Relaxed crystal structures

MgZr2As3 (Immm), relaxed in r2SCAN:
{"group": "Immm", "cell": {"a": 3.855, "b": 11.698, "c": 5.461}, "sites": [["Mg", "2a", 0, 0, 0], ["Zr", "4g", 0, 0.3345, 0], ["As", "2c", 0.5, 0.5, 0], ["As", "4h", 0, 0.3336, 0.5]]}

Mg2Zr3As5 (C2/m), relaxed in r2SCAN:
{"group": "I2/m", "cell": {"a": 8.661, "b": 5.45, "c": 8.736, "beta": 90.22}, "sites": [["Zr", "2a", 0, 0, 0], ["Zr", "4i", 0.401, 0, 0.2022], ["Mg", "4i", 0.7991, 0, 0.3948], ["As", "2b", 0, 0.5, 0], ["As", "4i", 0.3008, 0, 0.9034], ["As", "4i", 0.8988, 0, 0.7001]]}

ThAs2 (P4/nmm), relaxed in PBE:
{"group": "P4/nmm", "origin": 2, "cell": {"a": 4.118, "c": 8.573}, "sites": [["As", "2a", 0.75, 0.25, 0], ["Th", "2c", 0.25, 0.25, 0.2825], ["As", "2c", 0.25, 0.25, 0.6394]]}

PuAs (Fm-3m), relaxed in r2SCAN:
{"group": "Fm-3m", "cell": {"a": 5.961}, "sites": [["Pu", "4a", 0, 0, 0], ["As", "4b", 0.5, 0.5, 0.5]]}
